Relaxed surfaces of Ni2NbSn (Fm-3m)

Miller indices refer to the conventional cell with roughly a = 6.1 Å. A slab's termination, or an adsorbate's site, needn't be the most stable one. Unless it was free, the lattice is the bulk crystal's, which may come from another functional.

A (110) slab (7 Nb, 14 Ni and 7 Sn atoms), relaxed in LDA:
28
Lattice="4.288 0 0 0 6.0642 0 0 0 27.6441" pbc="T T F"
Sn 0 3.032 7.038
Nb 0 0 7.455
Ni 2.144 1.363 7.591
Ni 2.144 4.701 7.591
Ni 0 1.615 9.306
Ni 0 4.45 9.306
Nb 2.144 3.032 9.492
Sn 2.144 0 9.699
Sn 0 3.032 11.576
Nb 0 0 11.672
Ni 2.144 1.591 11.784
Ni 2.144 4.473 11.784
Sn 2.144 0 13.822
Ni 0 1.594 13.822
Nb 2.144 3.032 13.822
Ni 0 4.47 13.822
Ni 2.144 1.591 15.86
Ni 2.144 4.473 15.86
Nb 0 0 15.972
Sn 0 3.032 16.068
Sn 2.144 0 17.945
Nb 2.144 3.032 18.152
Ni 0 1.615 18.338
Ni 0 4.45 18.338
Ni 2.144 1.363 20.053
Ni 2.144 4.701 20.053
Nb 0 0 20.189
Sn 0 3.032 20.606

A (111) slab (8 Nb, 16 Ni and 8 Sn atoms), relaxed in LDA:
32
Lattice="4.288 0 0 0 7.4271 0 0 0 28.7847" pbc="T T F"
Sn 0 2.37 7.623
Ni 2.144 1.074 8.281
Ni 0 4.852 8.498
Nb 2.144 3.615 9.095
Nb 0 7.325 9.11
Ni 2.144 6.08 9.258
Ni 0 2.456 10.324
Sn 2.144 1.06 10.788
Sn 0 4.964 10.947
Ni 2.144 3.511 11.639
Ni 0 0.055 11.82
Nb 2.144 6.079 12.544
Nb 0 2.475 12.722
Ni 2.144 1.084 13.355
Ni 0 4.998 13.752
Sn 0 0.053 14.43
Sn 2.144 3.661 14.354
Ni 2.144 6.142 15.033
Ni 0 2.629 15.429
Nb 2.144 1.239 16.062
Nb 0 5.062 16.241
Ni 2.144 3.659 16.965
Ni 0 0.203 17.146
Sn 2.144 6.176 17.837
Sn 0 2.653 17.997
Ni 2.144 1.257 18.46
Ni 0 5.06 19.527
Nb 0 0.099 19.69
Nb 2.144 3.816 19.675
Ni 2.144 6.289 20.287
Ni 0 2.639 20.503
Sn 2.144 1.343 21.161

A (331) slab (16 Nb, 32 Ni and 16 Sn atoms), relaxed in LDA:
64
Lattice="8.5761 0 0 2.144 9.3456 0 0 0 25.9098" pbc="T T F"
Sn 4.211 2.764 7.576
Ni 6.341 1.311 8.05
Ni 2.11 1.329 8.071
Nb 8.522 0.038 8.193
Nb 6.374 9.321 8.312
Sn 2.054 6.307 8.457
Ni 8.569 8.025 8.538
Sn 6.406 6.425 8.574
Ni 4.186 8.012 8.558
Ni 4.267 4.952 9.011
Ni 8.523 2.26 9.166
Ni 8.5 4.858 9.27
Nb 2.094 3.497 9.435
Nb 6.37 3.477 9.376
Ni 4.231 1.816 10.088
Ni 2.105 8.146 10.315
Sn 1.972 0.524 10.368
Sn 6.491 0.501 10.356
Ni 6.343 8.436 10.641
Nb 4.267 6.887 10.784
Nb 8.495 6.88 10.804
Ni 6.429 5.369 11.089
Ni 2.037 5.602 11.158
Sn 4.206 4.055 11.485
Sn 8.564 3.841 11.552
Ni 6.244 2.626 11.778
Ni 2.231 2.484 11.97
Nb 8.503 1.047 12.292
Nb 4.314 0.943 12.377
Ni 4.457 8.738 12.67
Ni 8.413 8.766 12.755
Sn 2.148 7.572 12.904
Sn 6.428 7.184 13.006
Ni 4.119 6.018 13.24
Ni 8.74 5.99 13.155
Nb 2.119 4.468 13.533
Nb 6.506 4.363 13.618
Ni 4.201 2.926 13.94
Ni 8.764 2.785 14.132
Sn 2.226 1.356 14.425
Sn 6.444 1.569 14.358
Ni 8.579 0.042 14.821
Ni 6.539 9.154 14.752
Nb 4.309 7.869 15.126
Nb 8.657 7.876 15.105
Ni 2.233 6.32 15.269
Sn 4.46 4.886 15.542
Sn 8.517 4.91 15.554
Ni 6.471 6.61 15.595
Ni 2.201 3.595 15.821
Nb 4.338 1.914 16.475
Nb 8.638 1.933 16.534
Ni 6.508 0.552 16.64
Ni 6.485 3.151 16.743
Ni 2.165 0.458 16.899
Sn 2.17 8.331 17.336
Ni 4.39 6.744 17.352
Ni 8.583 6.731 17.372
Sn 6.522 8.45 17.453
Nb 2.202 5.436 17.598
Nb 6.486 5.373 17.717
Ni 4.322 4.081 17.839
Ni 8.668 4.1 17.86
Sn 2.221 2.647 18.333

A (221) slab (11 Nb, 22 Ni and 11 Sn atoms), relaxed in LDA:
44
Lattice="4.288 0 0 0 12.8641 0 0 0 25.8977" pbc="T T F"
Ni 2.144 1.312 7.787
Sn 2.144 6.285 8.003
Nb 0 0.038 8.122
Ni 0 4.911 8.461
Ni 2.144 11.566 8.543
Sn 0 9.907 8.636
Ni 0 2.345 8.784
Nb 2.144 3.552 8.972
Ni 2.144 8.482 9.462
Nb 0 7.114 9.768
Sn 2.144 0.741 10.117
Ni 0 11.937 10.361
Ni 2.144 5.822 10.634
Sn 0 4.276 10.919
Nb 2.144 10.693 10.865
Ni 0 9.305 11.325
Ni 2.144 2.983 11.485
Nb 0 1.469 11.842
Sn 2.144 7.947 11.98
Ni 0 6.471 12.268
Ni 2.144 12.732 12.561
Nb 2.144 5.003 12.949
Sn 0 11.435 12.949
Ni 2.144 10.138 13.337
Ni 0 3.534 13.63
Sn 2.144 2.059 13.917
Nb 0 8.536 14.056
Ni 2.144 7.022 14.412
Ni 0 0.7 14.572
Sn 0 5.73 14.979
Nb 2.144 12.177 15.033
Ni 2.144 4.183 15.264
Ni 0 10.933 15.537
Sn 2.144 9.264 15.781
Nb 0 2.892 16.13
Ni 2.144 1.524 16.436
Nb 2.144 6.453 16.926
Ni 0 7.66 17.113
Sn 0 0.099 17.261
Ni 0 5.094 17.437
Ni 2.144 11.303 17.355
Nb 0 9.967 17.776
Sn 2.144 3.721 17.894
Ni 2.144 8.694 18.111
